Relaxed structures: Cmcm VB(111) on Fm-3m Au(111)

3 cells of VB(111) on 7 of Au(111), with [11-2] along [1-21]; the film is strained by +0.8% and −3.2% in the plane and +0.5% along its normal. The learned potential PET-MAD placed the film on the substrate, for up to three pairs of terminations. DFT then relaxed up to 6 Å on each side of the interface, with the rest of the substrate held and the rest of the film rigid, and the same atoms of each slab alone.

The interface (35 Au, 36 B and 36 V atoms), relaxed in r2SCAN+rVV10:
107
Lattice="0 5.0357 0 -10.1757 -2.5178 0 0 0 35.84" pbc="T T F"
Au -10.174 -0.842 6.676
Au -7.267 -0.842 6.676
Au -4.359 -0.842 6.676
Au -8.721 1.676 6.676
Au -5.813 1.676 6.676
Au -2.906 1.676 6.676
Au -1.452 4.194 6.676
Au -8.722 -0.004 9.104
Au -5.815 -0.004 9.104
Au -2.907 -0.004 9.104
Au -7.268 2.514 9.104
Au -4.361 2.514 9.104
Au -1.454 2.514 9.104
Au 0 5.032 9.104
Au -8.722 -1.679 11.475
Au -7.268 0.839 11.475
Au -4.361 0.839 11.475
Au -1.454 0.839 11.475
Au -5.815 3.357 11.475
Au -2.907 3.357 11.475
Au 0 3.357 11.475
Au -10.153 -0.825 13.792
Au -8.713 1.699 13.815
Au -5.798 1.669 13.826
Au -2.92 1.68 13.843
Au -7.231 -0.812 13.9
Au -4.365 -0.798 13.878
Au -1.456 4.201 13.853
Au -10.111 -2.459 16.186
Au -8.779 0.025 16.195
Au -7.215 2.464 16.161
Au -1.479 2.458 16.183
Au -4.358 2.567 16.164
Au -2.858 -0.061 16.275
Au -5.847 0.026 16.473
B -5.547 2.974 18.148
B -8.928 0.503 18.297
B -2.129 0.502 18.259
V -7.657 -1.224 18.391
V -4.21 1.252 18.404
V -0.832 3.818 18.385
V -6.918 1.335 18.823
V -0.114 1.341 18.824
V -3.513 3.827 18.814
B -5.609 -0.447 18.875
B -9.001 2.1 18.929
B -2.203 2.096 18.902
B -6.852 -0.375 20.236
B -3.462 2.145 20.248
B -0.068 4.67 20.252
V -8.946 0.393 20.44
V -2.155 0.391 20.422
V -5.552 2.907 20.387
V -4.848 0.443 20.821
V -8.236 2.969 20.843
V -1.455 2.968 20.831
B -6.928 1.207 21.008
B -0.147 1.211 21.017
B -3.538 3.725 21.005
B -8.172 1.267 22.304
B -1.393 1.266 22.303
B -4.788 3.782 22.292
V -6.869 -0.494 22.465
V -3.481 2.025 22.467
V -0.088 4.545 22.475
V -9.557 -0.431 22.892
V -2.776 -0.434 22.886
V -6.162 2.085 22.888
B -4.857 0.328 23.064
B -8.249 2.845 23.064
B -1.465 2.845 23.064
B -9.499 -2.134 24.353
B -6.107 0.384 24.353
B -2.716 2.902 24.353
V -8.192 1.145 24.522
V -1.409 1.145 24.522
V -4.8 3.663 24.522
V -7.486 -1.313 24.941
V -4.094 1.205 24.941
V -0.702 3.723 24.941
B -9.574 -0.552 25.108
B -2.79 -0.552 25.108
B -6.182 1.966 25.108
B -4.04 -0.491 26.396
B -7.432 2.027 26.396
B -0.648 2.026 26.396
V -9.518 -2.246 26.58
V -6.126 0.272 26.58
V -2.734 2.79 26.58
V -8.805 0.326 26.979
V -2.022 0.326 26.979
V -5.413 2.844 26.979
B -7.514 -1.433 27.163
B -4.122 1.085 27.163
B -0.73 3.602 27.163
B -8.741 -1.362 28.562
V -4.053 -0.617 28.572
B -5.349 1.156 28.562
V -7.445 1.901 28.572
V -0.661 1.901 28.572
B -1.957 3.674 28.562
V -6.731 -0.573 28.966
V -10.123 1.945 28.966
V -3.339 1.945 28.966
B -8.811 0.261 29.178
B -2.027 0.261 29.178
B -5.419 2.779 29.178

The strained slab of Cmcm VB(111) alone (36 B and 36 V atoms), relaxed in r2SCAN+rVV10:
72
Lattice="0 5.0357 0 -10.1757 -2.5178 0 0 0 24" pbc="T T F"
B -8.922 0.502 6.522
B -2.138 0.502 6.522
B -5.53 3.02 6.522
V -7.614 -1.192 6.686
V -4.222 1.326 6.686
V -0.83 3.844 6.686
B -5.597 -0.396 7.113
V -6.894 1.367 7.141
V -0.111 1.367 7.141
B -8.989 2.122 7.113
B -2.205 2.122 7.113
V -3.503 3.884 7.141
B -6.84 -0.342 8.528
B -3.448 2.175 8.528
B -0.056 4.693 8.528
V -8.935 0.417 8.709
V -2.151 0.417 8.709
V -5.543 2.934 8.709
V -4.841 0.475 9.115
V -8.232 2.993 9.115
V -1.449 2.993 9.115
B -6.923 1.232 9.31
B -0.14 1.232 9.31
B -3.531 3.75 9.31
B -8.174 1.291 10.592
B -1.39 1.291 10.592
B -4.782 3.809 10.592
V -6.87 -0.472 10.76
V -3.478 2.046 10.76
V -0.086 4.564 10.76
V -9.555 -0.409 11.181
V -2.772 -0.409 11.181
V -6.164 2.109 11.181
B -4.855 0.351 11.357
B -8.247 2.869 11.357
B -1.463 2.869 11.357
B -9.498 -2.111 12.645
B -6.106 0.407 12.645
B -2.714 2.925 12.645
V -8.191 1.168 12.815
V -1.407 1.168 12.815
V -4.799 3.686 12.815
V -7.484 -1.29 13.233
V -4.093 1.228 13.233
V -0.701 3.746 13.233
B -9.572 -0.529 13.401
B -2.788 -0.529 13.401
B -6.18 1.989 13.401
B -4.038 -0.468 14.688
B -7.43 2.05 14.688
B -0.647 2.05 14.688
V -9.516 -2.223 14.872
V -6.124 0.295 14.872
V -2.732 2.813 14.872
V -8.804 0.349 15.271
V -2.02 0.349 15.271
V -5.412 2.867 15.271
B -7.512 -1.41 15.455
B -4.12 1.108 15.455
B -0.728 3.625 15.455
B -8.739 -1.339 16.854
V -4.051 -0.594 16.864
B -5.347 1.179 16.854
V -7.443 1.924 16.864
V -0.659 1.924 16.864
B -1.955 3.697 16.854
V -6.729 -0.55 17.258
V -10.121 1.968 17.258
V -3.337 1.968 17.258
B -8.809 0.284 17.47
B -2.025 0.284 17.47
B -5.417 2.802 17.47
